Relaxed crystal structures

BaCoS2 (Cmcm), relaxed in r2SCAN:
{"group": "Cmcm", "cell": {"a": 4.029, "b": 13.79, "c": 6.843}, "sites": [["Ba", "4c", 0, 0.3696, 0.25], ["Co", "4c", 0, 0.1066, 0.25], ["S", "4a", 0, 0, 0], ["S", "4c", 0, 0.6909, 0.25]]}

BaCoS2 (Cmcm), relaxed in HSE06:
{"group": "Cmcm", "cell": {"a": 4.049, "b": 13.887, "c": 6.945}, "sites": [["Ba", "4c", 0, 0.373, 0.25], ["Co", "4c", 0, 0.1092, 0.25], ["S", "4a", 0, 0, 0], ["S", "4c", 0, 0.6963, 0.25]]}

KCoS2 (Cmcm), relaxed in r2SCAN:
{"group": "Cmcm", "cell": {"a": 3.703, "b": 14.387, "c": 6.947}, "sites": [["K", "4c", 0, 0.3554, 0.25], ["Co", "4c", 0, 0.0876, 0.25], ["S", "4a", 0, 0, 0], ["S", "4c", 0, 0.6737, 0.25]]}

CsCoS2 (I-42d), relaxed in r2SCAN:
{"group": "I-42d", "cell": {"a": 7.125, "c": 8.368}, "sites": [["Co", "4a", 0, 0, 0], ["Cs", "4b", 0, 0, 0.5], ["S", "8d", 0.1027, 0.25, 0.125]]}

RbCoS2 (Cmcm), relaxed in r2SCAN:
{"group": "Cmcm", "cell": {"a": 3.724, "b": 15.048, "c": 7.033}, "sites": [["Rb", "4c", 0, 0.3508, 0.25], ["Co", "4c", 0, 0.082, 0.25], ["S", "4a", 0, 0, 0], ["S", "4c", 0, 0.6646, 0.25]]}

CsCoS2 (Cmcm), relaxed in r2SCAN:
{"group": "Cmcm", "cell": {"a": 3.759, "b": 15.743, "c": 7.17}, "sites": [["Cs", "4c", 0, 0.3467, 0.25], ["Co", "4c", 0, 0.0762, 0.25], ["S", "4a", 0, 0, 0], ["S", "4c", 0, 0.6543, 0.25]]}

BaNiS2 (Cmcm), relaxed in r2SCAN:
{"group": "Cmcm", "cell": {"a": 4.166, "b": 13.343, "c": 6.761}, "sites": [["Ba", "4c", 0, 0.377, 0.25], ["Ni", "4c", 0, 0.1133, 0.25], ["S", "4a", 0, 0, 0], ["S", "4c", 0, 0.6831, 0.25]]}

RbCoS2 (R-3m), relaxed in r2SCAN:
{"group": "R-3m", "cell": {"a": 3.527, "c": 21.582}, "sites": [["Rb", "3a", 0, 0, 0], ["Co", "3b", 0, 0, 0.5], ["S", "6c", 0, 0, 0.2183]]}
